Relaxed surfaces of Sr2V3O9 (Cc)

Miller indices refer to the conventional cell with roughly a = 7.6 Å, b = 16.3 Å, c = 7.0 Å, beta = 119.9°. A slab's termination, or an adsorbate's site, needn't be the most stable one. Unless it was free, the lattice is the bulk crystal's, which may come from another functional.

A (11-1) slab (36 O, 8 Sr and 12 V atoms), relaxed in r2SCAN+U with the first 27 atoms held:
56
Lattice="7.2904 0 0 -2.1188 8.7079 0 0 0 27.1017" pbc="T T F"
O 0.6 8.588 10.017
O 4.585 1.853 10.233
V -0.571 7.404 10.314
Sr 3.071 7.923 10.534
O 3.693 5.196 10.791
O 0.047 5.997 11.099
O -1.736 8.109 11.32
Sr 1.529 1.858 11.534
O -0.782 3.459 11.517
V 5.183 2.32 11.716
O 5.787 0.965 12.479
O 1.567 4.366 12.452
O 3.86 3.005 12.646
V 3.131 4.838 12.683
V -0.514 4.994 12.743
O 2.863 6.799 12.802
O 3.059 0.144 12.926
O 5.212 5.499 12.888
V 1.538 7.511 13.713
O 0.215 6.379 13.945
Sr 5.174 7.976 13.888
O 1.193 1.753 14.088
O -0.615 3.856 14.355
O 3.03 4.602 14.642
Sr 3.664 1.9 14.918
V 0.021 2.432 15.102
O 2.142 8.005 15.188
O 4.466 6.93 6.282
O 1.641 8.179 6.381
O -0.14 5.804 6.797
V -1.153 7.064 7.002
V 2.877 7.334 7.05
O 6.577 2.43 7.139
O 1.152 0.291 7.235
V 7.025 1.081 7.957
Sr 3.395 1.506 8.025
O 5.575 0.034 8.203
O 4.367 4.039 8.297
O 2.469 6.181 8.519
Sr -0.481 4.227 8.906
O -1.407 6.803 8.894
V 3.151 4.705 9.224
O 1.983 3.482 9.334
O 0.124 1.605 9.484
O 6.112 1.277 15.399
O -0.618 8.443 15.916
O 4.755 6.458 16.014
V 3.619 5.15 16.192
Sr -0.075 5.936 16.336
O 0.981 2.503 16.6
O 4.395 3.818 16.806
O 2.333 5.833 17.142
V 1.519 0.785 17.246
Sr 3.307 8.232 17.348
O 3.143 0.766 17.702
O 0.397 0.179 18.321

A (11-1) slab (36 O, 8 Sr and 12 V atoms), relaxed in r2SCAN+U with the first 18 atoms held:
56
Lattice="7.2904 0 0 -2.1188 8.7079 0 0 0 27.1017" pbc="T T F"
O 4.466 6.93 6.282
O 1.641 8.179 6.381
O -0.14 5.804 6.797
V -1.153 7.064 7.001
V 2.877 7.334 7.049
O 6.577 2.43 7.138
O 1.152 0.291 7.234
V 7.025 1.081 7.957
Sr 3.395 1.506 8.024
O 5.575 0.034 8.203
O 4.367 4.039 8.296
O 2.469 6.181 8.518
Sr -0.481 4.227 8.905
O -1.407 6.803 8.894
V 3.151 4.705 9.223
O 1.983 3.482 9.333
O 0.124 1.605 9.483
O 0.6 8.588 10.016
O 4.564 1.867 10.285
V -0.59 7.414 10.336
Sr 3.091 7.968 10.577
O 3.699 5.177 10.797
O 0.084 6.025 11.1
Sr 1.676 1.91 11.441
O -1.705 8.113 11.378
O -0.737 3.502 11.539
V 5.239 2.36 11.741
O 5.824 1.005 12.511
O 1.621 4.395 12.457
O 3.947 3.049 12.721
V 3.198 4.877 12.709
O 3.146 0.196 12.768
V -0.384 5.035 12.773
O 2.926 6.849 12.815
O 5.313 5.471 12.976
V 1.606 7.651 13.673
O 1.054 1.681 13.834
O 0.295 6.503 13.934
Sr 5.118 8.006 13.91
O -0.277 4 14.564
O 3.11 4.684 14.64
Sr 3.801 2.148 15.081
V 0.25 2.434 15.081
O 2.257 8.261 15.094
O 6.252 1.452 15.56
O -0.518 8.412 15.895
O 4.771 6.551 16.044
V 3.635 5.257 16.208
Sr -0.056 5.941 16.294
O 1.432 2.441 16.423
O 4.407 3.933 16.855
O 2.33 5.935 17.109
V 1.679 0.751 17.22
Sr 3.384 8.329 17.342
O 3.276 0.684 17.753
O 0.475 0.295 18.281

A (11-1) slab with OH added as an adsorbate (1 H, 37 O, 8 Sr and 12 V atoms, net moment 1 μB), relaxed in r2SCAN+U with the first 15 atoms held:
58
Lattice="7.2904 0 0 -2.1188 8.7079 0 0 0 27.1017" pbc="T T F"
O 0.397 0.179 6.282
O 3.143 0.766 6.9
Sr 3.307 8.232 7.254
V 1.519 0.785 7.356
O 2.333 5.833 7.46
O 4.395 3.818 7.797
O 0.981 2.503 8.003
Sr -0.075 5.936 8.266
V 3.619 5.15 8.41
O 4.755 6.458 8.588
O -0.618 8.443 8.687
O 6.112 1.277 9.203
O 2.142 8.005 9.414
V 0.021 2.432 9.5
Sr 3.664 1.9 9.684
O -0.522 3.98 10.049
O 3.013 4.629 9.972
Sr 5.056 7.985 10.639
O 1.016 1.776 10.671
O 0.171 6.441 10.682
V 1.518 7.546 10.91
O 3.064 0.199 11.669
O 5.171 5.457 11.667
V -0.538 4.979 11.822
O 2.805 6.806 11.849
O 3.834 2.99 11.901
V 3.079 4.825 11.886
O 5.718 0.931 12.106
O 1.501 4.353 12.144
V 5.119 2.281 12.871
O 6.424 3.441 13.041
Sr 1.595 1.872 13.125
O -1.609 8.165 13.063
O -0.049 5.925 13.535
O 3.604 5.091 13.807
V -0.682 7.372 14.211
Sr 3.198 7.942 14.157
O 4.407 1.79 14.31
O 0.546 8.394 14.757
O -0.006 1.505 15.001
O 1.889 3.426 15.276
V 3.076 4.617 15.368
Sr -0.59 4.157 15.545
O 5.477 6.874 15.491
O 2.422 6.153 16.086
O 4.295 3.964 16.284
O 5.498 0.159 16.481
V 6.919 1.102 16.595
Sr 3.336 1.324 16.635
O 1.011 0.164 17.338
O 6.64 2.52 17.386
V -1.49 7.05 17.369
O -0.417 5.818 17.533
V 2.542 6.635 17.835
O 1.59 7.896 18.183
O 4.203 6.819 18.289
H 0.996 5.188 18.717
O 1.971 5.211 18.705

A (11-1) slab with O added as an adsorbate (37 O, 8 Sr and 12 V atoms), relaxed in r2SCAN+U with the first 15 atoms held:
57
Lattice="7.2904 0 0 -2.1188 8.7079 0 0 0 27.1017" pbc="T T F"
O 0.397 0.179 6.282
O 3.143 0.766 6.9
Sr 3.307 8.232 7.254
V 1.519 0.785 7.356
O 2.333 5.833 7.46
O 4.395 3.818 7.797
O 0.981 2.503 8.003
Sr -0.075 5.936 8.266
V 3.619 5.15 8.41
O 4.755 6.458 8.588
O -0.618 8.443 8.687
O 6.112 1.277 9.203
O 2.142 8.005 9.414
V 0.021 2.432 9.5
Sr 3.664 1.9 9.684
O 3.018 4.608 9.965
O -0.519 3.973 10.063
O 1.019 1.765 10.669
O 0.161 6.444 10.667
Sr 5.078 7.974 10.68
V 1.51 7.539 10.897
O 3.069 0.182 11.692
O 5.191 5.458 11.667
V -0.518 4.992 11.841
O 2.816 6.797 11.801
O 3.84 2.991 11.91
V 3.084 4.812 11.878
O 5.765 0.976 12.117
O 1.501 4.35 12.131
V 5.142 2.322 12.886
Sr 1.493 1.869 13.141
O -0.845 3.474 13.101
O -1.76 8.078 13.265
O 0.007 5.988 13.511
O 3.623 5.113 13.766
Sr 3.035 7.942 14.035
O 4.471 1.808 14.328
V -0.629 7.374 14.299
O 0.551 8.533 14.656
O -0.015 1.52 15.145
O 1.843 3.415 15.222
V 3.024 4.635 15.311
Sr -0.626 4.191 15.722
O -1.332 6.804 15.808
O 2.345 6.126 15.972
O 4.224 3.971 16.244
O 3.285 8.685 16.434
Sr 3.268 1.472 16.545
V 6.843 1.047 16.685
O 6.293 2.402 17.433
O 0.975 0.404 17.495
V 2.713 7.19 17.494
V -0.826 7.136 17.664
O 1.126 7.783 17.847
O -0.478 5.599 18.023
O 3.731 5.958 18.391
O 4.47 7.207 18.391

A (11-1) slab with O added as an adsorbate (37 O, 8 Sr and 12 V atoms, net moment 2 μB), relaxed in r2SCAN+U with the first 15 atoms held:
57
Lattice="7.2904 0 0 -2.1188 8.7079 0 0 0 27.1017" pbc="T T F"
O 0.397 0.179 6.282
O 3.143 0.766 6.9
Sr 3.307 8.232 7.254
V 1.519 0.785 7.356
O 2.333 5.833 7.46
O 4.395 3.818 7.797
O 0.981 2.503 8.003
Sr -0.075 5.936 8.266
V 3.619 5.15 8.41
O 4.755 6.458 8.588
O -0.618 8.443 8.687
O 6.112 1.277 9.203
O 2.142 8.005 9.414
V 0.021 2.432 9.5
Sr 3.664 1.9 9.684
O 3.019 4.618 9.97
O -0.532 3.975 10.053
Sr 5.038 7.99 10.626
O 1.019 1.779 10.669
O 0.163 6.436 10.679
V 1.509 7.539 10.903
O 3.07 0.187 11.684
O 5.168 5.457 11.671
V -0.546 4.967 11.822
O 2.801 6.799 11.827
O 3.832 2.989 11.922
V 3.072 4.819 11.891
O 5.723 0.939 12.11
O 1.486 4.351 12.137
V 5.125 2.279 12.894
O -1.599 8.192 13.029
Sr 1.633 1.887 13.14
O 6.419 3.456 13.076
O -0.054 5.947 13.533
O 3.562 5.13 13.792
Sr 3.086 7.887 14.134
V -0.706 7.387 14.178
O 4.403 1.754 14.313
O 0.502 8.394 14.765
O 0.031 1.556 15.022
O 1.982 3.358 15.324
V 3.111 4.619 15.379
O 5.376 6.908 15.444
Sr -0.456 4.165 15.611
O 2.355 6.07 16.098
O 4.402 4.052 16.248
O 5.513 0.137 16.408
V 6.895 1.103 16.581
Sr 3.387 1.308 16.732
V -1.607 7.091 17.227
O 0.981 0.104 17.338
O 6.549 2.484 17.399
O -0.421 6.023 17.457
V 2.445 6.627 17.893
O 4.308 6.732 18.157
O 1.588 8 18.215
O 1.979 5.429 18.826

A (11-1) slab with O2H added as an adsorbate (1 H, 38 O, 8 Sr and 12 V atoms, net moment 1 μB), relaxed in r2SCAN+U with the first 15 atoms held:
59
Lattice="7.2904 0 0 -2.1188 8.7079 0 0 0 27.1017" pbc="T T F"
O 0.397 0.179 6.282
O 3.143 0.766 6.9
Sr 3.307 8.232 7.254
V 1.519 0.785 7.356
O 2.333 5.833 7.46
O 4.395 3.818 7.797
O 0.981 2.503 8.003
Sr -0.075 5.936 8.266
V 3.619 5.15 8.41
O 4.755 6.458 8.588
O -0.618 8.443 8.687
O 6.112 1.277 9.203
O 2.142 8.005 9.414
V 0.021 2.432 9.5
Sr 3.664 1.9 9.684
O 3.017 4.616 9.971
O -0.525 3.978 10.05
Sr 5.056 7.986 10.637
O 1.017 1.776 10.671
O 0.163 6.442 10.683
V 1.512 7.544 10.906
O 3.07 0.196 11.674
O 5.168 5.448 11.676
V -0.539 4.978 11.83
O 2.806 6.8 11.829
O 3.827 2.985 11.925
V 3.071 4.821 11.883
O 5.721 0.935 12.101
O 1.493 4.343 12.137
V 5.123 2.275 12.883
Sr 1.596 1.865 13.13
O 6.426 3.436 13.056
O -1.599 8.179 13.051
O -0.043 5.924 13.538
O 3.56 5.131 13.799
Sr 3.185 7.911 14.122
V -0.673 7.384 14.204
O 4.431 1.759 14.325
O 0.548 8.409 14.76
O -0.059 1.494 15.018
O 1.937 3.406 15.315
V 3.095 4.646 15.376
O 5.487 6.929 15.484
Sr -0.523 4.141 15.563
O 2.444 6.16 16.105
O 4.371 4.008 16.217
O 3.387 8.671 16.516
V 6.886 1.044 16.597
Sr 3.376 1.428 16.642
O 1.051 0.259 17.314
O 6.459 2.426 17.378
O -0.292 5.87 17.418
V -1.361 7.092 17.35
V 2.687 6.98 17.732
O 4.366 6.87 18.316
O 1.617 8.083 18.253
O 3.063 4.489 18.714
H 3.94 4.932 18.721
O 2.175 5.59 18.771

A (11-1) slab with O2H added as an adsorbate (1 H, 38 O, 8 Sr and 12 V atoms, net moment 1 μB), relaxed in r2SCAN+U with the first 15 atoms held:
59
Lattice="7.2904 0 0 -2.1188 8.7079 0 0 0 27.1017" pbc="T T F"
O 0.397 0.179 6.282
O 3.143 0.766 6.9
Sr 3.307 8.232 7.254
V 1.519 0.785 7.356
O 2.333 5.833 7.46
O 4.395 3.818 7.797
O 0.981 2.503 8.003
Sr -0.075 5.936 8.266
V 3.619 5.15 8.41
O 4.755 6.458 8.588
O -0.618 8.443 8.687
O 6.112 1.277 9.203
O 2.142 8.005 9.414
V 0.021 2.432 9.5
Sr 3.664 1.9 9.684
O 3.006 4.594 9.957
O -0.526 3.972 10.059
Sr 5.044 7.992 10.643
O 1.017 1.775 10.673
O 0.158 6.434 10.681
V 1.502 7.538 10.897
O 5.177 5.443 11.65
O 3.074 0.175 11.71
V -0.539 4.968 11.842
O 2.805 6.794 11.79
O 3.828 2.992 11.931
V 3.064 4.813 11.863
O 5.721 0.96 12.109
O 1.484 4.353 12.147
V 5.135 2.3 12.9
O 6.449 3.447 13.113
O -1.665 8.194 13.085
Sr 1.617 1.853 13.178
O -0.079 5.958 13.552
O 3.6 5.191 13.718
Sr 2.958 7.898 14.093
V -0.746 7.389 14.221
O 4.445 1.767 14.331
O 0.452 8.417 14.764
O 0.123 1.56 15.236
O 2.093 3.346 15.273
V 3.159 4.669 15.287
O 5.386 6.9 15.528
Sr -0.334 4.121 15.703
O 2.269 6.046 15.957
O 4.494 4.163 16.146
O 5.426 0.075 16.353
V 6.774 1.021 16.69
Sr 3.608 1.707 16.849
V 5.583 6.971 17.316
O 6.184 2.375 17.453
O -0.369 6.042 17.574
O -1.413 8.682 17.609
V 2.168 6.511 17.814
O 4.154 6.414 18.068
O 1.632 7.949 18.353
O 3.034 3.908 18.605
H 3.794 4.52 18.565
O 1.905 4.82 18.582

A (11-1) slab with O2H added as an adsorbate (1 H, 38 O, 8 Sr and 12 V atoms, net moment 1 μB), relaxed in r2SCAN+U with the first 15 atoms held:
59
Lattice="7.2904 0 0 -2.1188 8.7079 0 0 0 27.1017" pbc="T T F"
O 0.397 0.179 6.282
O 3.143 0.766 6.9
Sr 3.307 8.232 7.254
V 1.519 0.785 7.356
O 2.333 5.833 7.46
O 4.395 3.818 7.797
O 0.981 2.503 8.003
Sr -0.075 5.936 8.266
V 3.619 5.15 8.41
O 4.755 6.458 8.588
O -0.618 8.443 8.687
O 6.112 1.277 9.203
O 2.142 8.005 9.414
V 0.021 2.432 9.5
Sr 3.664 1.9 9.684
O 3.019 4.617 9.97
O -0.524 3.978 10.05
Sr 5.057 7.985 10.636
O 1.017 1.776 10.671
O 0.164 6.442 10.682
V 1.513 7.544 10.906
O 3.07 0.197 11.672
O 5.169 5.449 11.676
V -0.538 4.978 11.83
O 2.806 6.8 11.831
O 3.829 2.985 11.924
V 3.073 4.82 11.885
O 5.721 0.933 12.107
O 1.494 4.344 12.135
V 5.123 2.276 12.885
O -1.596 8.175 13.048
Sr 1.592 1.866 13.131
O 6.426 3.438 13.055
O -0.04 5.925 13.536
O 3.564 5.125 13.8
Sr 3.193 7.911 14.122
V -0.669 7.385 14.202
O 4.431 1.769 14.329
O 0.549 8.413 14.756
O -0.067 1.483 15.011
O 1.92 3.408 15.309
V 3.081 4.644 15.374
O 5.49 6.926 15.481
Sr -0.542 4.141 15.564
O 2.434 6.159 16.1
O 4.347 4.011 16.232
O 3.387 8.663 16.516
V 6.882 1.04 16.593
Sr 3.378 1.426 16.647
O 1.046 0.259 17.311
V -1.363 7.091 17.348
O 6.445 2.421 17.37
O -0.292 5.87 17.417
V 2.683 6.973 17.731
O 1.608 8.074 18.242
O 4.367 6.865 18.311
O 3.092 4.507 18.805
H 3.96 4.964 18.774
O 2.188 5.594 18.79

A (11-1) slab with OH added as an adsorbate (1 H, 37 O, 8 Sr and 12 V atoms, net moment 1 μB), relaxed in r2SCAN+U with the first 15 atoms held:
58
Lattice="7.2904 0 0 -2.1188 8.7079 0 0 0 27.1017" pbc="T T F"
O 0.397 0.179 6.282
O 3.143 0.766 6.9
Sr 3.307 8.232 7.254
V 1.519 0.785 7.356
O 2.333 5.833 7.46
O 4.395 3.818 7.797
O 0.981 2.503 8.003
Sr -0.075 5.936 8.266
V 3.619 5.15 8.41
O 4.755 6.458 8.588
O -0.618 8.443 8.687
O 6.112 1.277 9.203
O 2.142 8.005 9.414
V 0.021 2.432 9.5
Sr 3.664 1.9 9.684
O 3.022 4.62 9.976
O -0.516 3.973 10.064
Sr 5.064 7.982 10.62
O 1.034 1.771 10.655
O 0.158 6.45 10.7
V 1.517 7.546 10.91
O 3.1 0.211 11.666
O 5.159 5.423 11.703
O 2.818 6.803 11.835
O 3.816 2.986 11.939
V 3.077 4.822 11.886
V -0.533 4.993 11.872
O 5.744 0.965 12.073
O 1.497 4.353 12.141
V 5.134 2.287 12.873
O -1.584 8.214 12.981
Sr 1.556 1.859 13.081
O 6.443 3.424 13.095
O -0.066 5.909 13.558
O 3.541 5.099 13.852
Sr 3.289 7.939 14.055
V -0.716 7.404 14.2
O 4.5 1.731 14.325
O 0.546 8.419 14.776
O 0.066 1.332 15.1
O 1.844 3.45 15.32
O 5.407 6.992 15.344
V 3.071 4.608 15.416
Sr -0.63 4.297 15.627
O 4.284 3.845 16.255
O 2.524 6.098 16.292
Sr 3.211 1.419 16.476
O 5.376 0.079 16.591
V 7.012 0.99 16.684
O 6.695 2.429 17.378
O 1.14 0.276 17.459
V 2.926 7.301 17.54
O -0.469 5.838 17.566
V -0.896 7.224 18.315
O 4.345 7.07 18.406
O 1.559 7.671 18.386
O -0.717 7.363 20.104
H 0.197 7.306 20.411

A (11-1) slab with OH added as an adsorbate (1 H, 37 O, 8 Sr and 12 V atoms, net moment 1 μB), relaxed in r2SCAN+U with the first 15 atoms held:
58
Lattice="7.2904 0 0 -2.1188 8.7079 0 0 0 27.1017" pbc="T T F"
O 0.397 0.179 6.282
O 3.143 0.766 6.9
Sr 3.307 8.232 7.254
V 1.519 0.785 7.356
O 2.333 5.833 7.46
O 4.395 3.818 7.797
O 0.981 2.503 8.003
Sr -0.075 5.936 8.266
V 3.619 5.15 8.41
O 4.755 6.458 8.588
O -0.618 8.443 8.687
O 6.112 1.277 9.203
O 2.142 8.005 9.414
V 0.021 2.432 9.5
Sr 3.664 1.9 9.684
O 3.028 4.617 9.975
O -0.521 3.971 10.066
Sr 5.057 7.982 10.62
O 1.032 1.769 10.655
O 0.156 6.449 10.692
V 1.515 7.543 10.908
O 3.101 0.206 11.671
O 5.163 5.425 11.714
O 2.817 6.796 11.828
O 3.822 2.985 11.942
V 3.073 4.816 11.89
V -0.528 4.995 11.867
O 5.748 0.97 12.098
O 1.491 4.34 12.123
V 5.135 2.295 12.892
O -1.591 8.2 12.979
Sr 1.558 1.865 13.084
O 6.437 3.445 13.12
O -0.02 5.933 13.535
O 3.509 5.088 13.851
Sr 3.271 7.9 14.066
V -0.705 7.405 14.187
O 4.49 1.758 14.345
O 0.523 8.448 14.784
O 0.043 1.279 15.051
O 1.789 3.424 15.317
O 5.447 6.908 15.335
V 2.99 4.617 15.415
Sr -0.699 4.394 15.611
O 2.373 6.085 16.223
O 4.216 3.907 16.299
O 5.402 0.047 16.525
Sr 3.247 1.413 16.492
V 6.933 0.993 16.62
O 6.627 2.447 17.3
O 1.042 0.196 17.472
O -0.428 6.058 17.621
V 2.764 7.276 17.58
V -1.202 7.293 18.321
O 4.398 6.959 18.425
O 1.564 8.02 18.402
O -0.666 7.496 19.99
H 0.298 7.458 20.069

A (11-1) slab with O added as an adsorbate (37 O, 8 Sr and 12 V atoms, net moment 2 μB), relaxed in r2SCAN+U with the first 15 atoms held:
57
Lattice="7.2904 0 0 -2.1188 8.7079 0 0 0 27.1017" pbc="T T F"
O 0.397 0.179 6.282
O 3.143 0.766 6.9
Sr 3.307 8.232 7.254
V 1.519 0.785 7.356
O 2.333 5.833 7.46
O 4.395 3.818 7.797
O 0.981 2.503 8.003
Sr -0.075 5.936 8.266
V 3.619 5.15 8.41
O 4.755 6.458 8.588
O -0.618 8.443 8.687
O 6.112 1.277 9.203
O 2.142 8.005 9.414
V 0.021 2.432 9.5
Sr 3.664 1.9 9.684
O 3.028 4.611 9.975
O -0.519 3.969 10.07
Sr 5.063 7.983 10.617
O 1.037 1.767 10.651
O 0.152 6.451 10.698
V 1.514 7.543 10.906
O 3.112 0.207 11.674
O 5.158 5.421 11.716
O 2.821 6.794 11.819
V 3.074 4.815 11.887
V -0.532 4.994 11.882
O 3.817 2.985 11.955
O 5.758 0.98 12.095
O 1.49 4.347 12.126
V 5.139 2.298 12.899
O -1.579 8.206 12.973
Sr 1.557 1.867 13.077
O 6.44 3.442 13.128
O -0.041 5.924 13.551
O 3.502 5.098 13.855
Sr 3.281 7.924 14.017
V -0.714 7.404 14.198
O 4.507 1.735 14.349
O 0.543 8.415 14.791
O 0.132 1.273 15.087
O 1.815 3.42 15.316
O 5.409 6.941 15.329
V 3.017 4.599 15.414
Sr -0.661 4.404 15.704
O 4.24 3.877 16.274
O 2.385 6.072 16.27
O 5.405 0.033 16.498
Sr 3.205 1.383 16.511
V 6.997 0.974 16.649
O 6.653 2.42 17.318
O 1.052 0.204 17.516
V 2.853 7.3 17.474
O -0.494 5.898 17.653
O 1.58 7.867 18.273
O 4.22 6.964 18.437
V -1.19 7.204 18.379
O -0.727 7.287 19.886

A (11-1) slab (36 O, 8 Sr and 12 V atoms), relaxed in r2SCAN+U with the first 15 atoms held:
56
Lattice="7.2904 0 0 -2.1188 8.7079 0 0 0 27.1017" pbc="T T F"
O 0.397 0.179 6.282
O 3.143 0.766 6.9
Sr 3.307 8.232 7.254
V 1.519 0.785 7.356
O 2.333 5.833 7.46
O 4.395 3.818 7.797
O 0.981 2.503 8.003
Sr -0.075 5.936 8.266
V 3.619 5.15 8.41
O 4.755 6.458 8.588
O -0.618 8.443 8.687
O 6.112 1.277 9.203
O 2.142 8.005 9.414
V 0.021 2.432 9.5
Sr 3.664 1.9 9.684
O 3.02 4.62 9.974
O -0.516 3.978 10.053
Sr 5.068 7.982 10.635
O 1.023 1.773 10.665
O 0.164 6.445 10.692
V 1.515 7.545 10.907
O 3.076 0.2 11.671
O 5.167 5.441 11.672
V -0.537 4.982 11.846
O 2.812 6.803 11.835
O 3.82 2.981 11.925
V 3.084 4.822 11.889
O 5.722 0.931 12.089
O 1.501 4.365 12.15
V 5.127 2.276 12.87
O 6.446 3.414 13.037
O -1.603 8.183 13.048
Sr 1.569 1.868 13.108
O -0.091 5.911 13.562
O 3.602 5.107 13.816
Sr 3.224 7.928 14.069
V -0.697 7.389 14.23
O 4.474 1.76 14.326
O 0.557 8.405 14.764
O 0.016 1.468 15.075
O 1.922 3.406 15.281
V 3.097 4.623 15.383
O 5.446 7.006 15.488
Sr -0.548 4.125 15.593
O 2.47 6.125 16.146
O 4.312 3.935 16.276
O 5.4 0.069 16.526
Sr 3.227 1.427 16.57
V 6.977 1.046 16.663
O 1.068 0.29 17.387
O 6.621 2.436 17.433
V -1.279 6.94 17.418
O -0.245 5.619 17.456
V 2.845 7.3 17.477
O 1.567 7.825 18.315
O 4.216 6.922 18.369

A (11-1) slab with O2H added as an adsorbate (1 H, 38 O, 8 Sr and 12 V atoms, net moment 1 μB), relaxed in r2SCAN+U with the first 15 atoms held:
59
Lattice="7.2904 0 0 -2.1188 8.7079 0 0 0 27.1017" pbc="T T F"
O 0.397 0.179 6.282
O 3.143 0.766 6.9
Sr 3.307 8.232 7.254
V 1.519 0.785 7.356
O 2.333 5.833 7.46
O 4.395 3.818 7.797
O 0.981 2.503 8.003
Sr -0.075 5.936 8.266
V 3.619 5.15 8.41
O 4.755 6.458 8.588
O -0.618 8.443 8.687
O 6.112 1.277 9.203
O 2.142 8.005 9.414
V 0.021 2.432 9.5
Sr 3.664 1.9 9.684
O 3.013 4.608 9.967
O -0.517 3.972 10.065
O 1.022 1.765 10.668
O 0.156 6.446 10.68
Sr 5.081 7.981 10.668
V 1.51 7.536 10.896
O 3.079 0.181 11.692
O 5.175 5.452 11.67
O 2.813 6.788 11.8
O 3.834 2.985 11.909
V 3.082 4.809 11.878
V -0.531 4.993 11.857
O 5.738 0.962 12.097
O 1.499 4.355 12.145
V 5.136 2.304 12.879
Sr 1.588 1.849 13.119
O 6.429 3.463 13.081
O -1.703 8.122 13.173
O -0.056 5.943 13.563
O 3.605 5.096 13.793
Sr 3.079 7.916 14.008
O 4.44 1.792 14.317
V -0.682 7.383 14.302
O 0.551 8.475 14.719
O -0.032 1.516 14.993
O 1.864 3.402 15.268
V 3.031 4.63 15.348
Sr -0.611 4.26 15.634
O -1.587 6.894 15.701
O 2.317 6.114 16.014
O 4.244 3.984 16.291
O 3.358 8.699 16.377
V 6.931 1.037 16.543
Sr 3.338 1.451 16.577
O 1.073 0.244 17.248
O 6.508 2.4 17.353
V 2.769 7.242 17.451
O -0.233 5.865 17.66
V -1.271 7.112 17.791
O 4.373 6.643 18.126
O 1.656 8.113 18.254
O -0.858 7.904 19.39
O -1.014 6.74 20.206
H -0.089 6.476 20.338

A (11-1) slab with O2H added as an adsorbate (1 H, 38 O, 8 Sr and 12 V atoms, net moment 1 μB), relaxed in r2SCAN+U with the first 15 atoms held:
59
Lattice="7.2904 0 0 -2.1188 8.7079 0 0 0 27.1017" pbc="T T F"
O 0.397 0.179 6.282
O 3.143 0.766 6.9
Sr 3.307 8.232 7.254
V 1.519 0.785 7.356
O 2.333 5.833 7.46
O 4.395 3.818 7.797
O 0.981 2.503 8.003
Sr -0.075 5.936 8.266
V 3.619 5.15 8.41
O 4.755 6.458 8.588
O -0.618 8.443 8.687
O 6.112 1.277 9.203
O 2.142 8.005 9.414
V 0.021 2.432 9.5
Sr 3.664 1.9 9.684
O 3.022 4.619 9.977
O -0.513 3.974 10.064
Sr 5.067 7.98 10.622
O 1.034 1.77 10.655
O 0.157 6.451 10.705
V 1.518 7.547 10.91
O 3.102 0.212 11.667
O 5.159 5.419 11.702
O 2.82 6.802 11.834
O 3.814 2.984 11.943
V 3.078 4.822 11.886
V -0.533 4.993 11.877
O 5.742 0.96 12.072
O 1.495 4.359 12.143
V 5.134 2.283 12.872
O -1.577 8.216 12.98
Sr 1.56 1.857 13.081
O 6.448 3.416 13.092
O -0.086 5.9 13.573
O 3.542 5.1 13.852
Sr 3.283 7.938 14.049
V -0.726 7.403 14.211
O 4.507 1.73 14.328
O 0.544 8.41 14.786
O 0.08 1.34 15.112
O 1.855 3.435 15.31
O 5.376 7.021 15.346
V 3.071 4.604 15.412
Sr -0.623 4.249 15.625
O 4.286 3.848 16.255
O 2.502 6.083 16.29
Sr 3.206 1.412 16.481
O 5.38 0.067 16.584
V 7.021 0.97 16.69
O 6.699 2.402 17.398
O 1.139 0.249 17.472
O -0.456 5.833 17.518
V 2.929 7.288 17.525
V -0.941 7.179 18.311
O 4.346 7.037 18.392
O 1.595 7.684 18.405
O -0.742 7.39 20.098
H 1.113 7.158 20.223
O 0.372 6.706 20.666

A (11-1) slab with O2H added as an adsorbate (1 H, 38 O, 8 Sr and 12 V atoms, net moment 1 μB), relaxed in r2SCAN+U with the first 15 atoms held:
59
Lattice="7.2904 0 0 -2.1188 8.7079 0 0 0 27.1017" pbc="T T F"
O 0.397 0.179 6.282
O 3.143 0.766 6.9
Sr 3.307 8.232 7.254
V 1.519 0.785 7.356
O 2.333 5.833 7.46
O 4.395 3.818 7.797
O 0.981 2.503 8.003
Sr -0.075 5.936 8.266
V 3.619 5.15 8.41
O 4.755 6.458 8.588
O -0.618 8.443 8.687
O 6.112 1.277 9.203
O 2.142 8.005 9.414
V 0.021 2.432 9.5
Sr 3.664 1.9 9.684
O 3.026 4.616 9.975
O -0.519 3.971 10.067
Sr 5.059 7.982 10.623
O 1.032 1.768 10.655
O 0.156 6.449 10.691
V 1.516 7.543 10.907
O 3.102 0.205 11.672
O 5.165 5.426 11.712
O 2.818 6.795 11.826
O 3.823 2.984 11.94
V 3.074 4.815 11.888
V -0.527 4.996 11.868
O 5.749 0.97 12.108
O 1.493 4.341 12.125
V 5.135 2.299 12.895
O -1.593 8.193 12.987
Sr 1.557 1.863 13.083
O 6.439 3.447 13.12
O -0.021 5.933 13.538
O 3.518 5.088 13.847
Sr 3.269 7.906 14.058
V -0.7 7.405 14.195
O 4.49 1.773 14.351
O 0.53 8.449 14.784
O 0.052 1.276 15.053
O 1.787 3.422 15.304
V 2.98 4.621 15.405
O 5.462 6.906 15.355
Sr -0.71 4.387 15.608
O 2.343 6.093 16.196
O 4.2 3.924 16.305
O 5.39 0.049 16.503
Sr 3.231 1.422 16.5
V 6.925 0.993 16.619
O 6.608 2.45 17.289
O 1.016 0.199 17.488
V 2.735 7.285 17.542
O -0.432 6.028 17.659
V -1.241 7.264 18.307
O 4.347 6.931 18.377
O 1.543 8.054 18.377
H 1.059 7.422 19.966
O -0.797 7.469 20.012
O 0.406 6.969 20.547
